Relaxed crystal structures

Zr2SiN (P63/mmc), relaxed in r2SCANh:
{"group": "P6_3/mmc", "cell": {"a": 3.261, "c": 13.359}, "sites": [["Zr", "4f", "1/3", "2/3", 0.5956], ["Si", "2c", "1/3", "2/3", 0.25], ["N", "2a", 0, 0, 0]]}

Ti2SiN (P63/mmc), relaxed in r2SCANh:
{"group": "P6_3/mmc", "cell": {"a": 2.961, "c": 12.752}, "sites": [["Ti", "4f", "1/3", "2/3", 0.5929], ["Si", "2c", "1/3", "2/3", 0.25], ["N", "2a", 0, 0, 0]]}
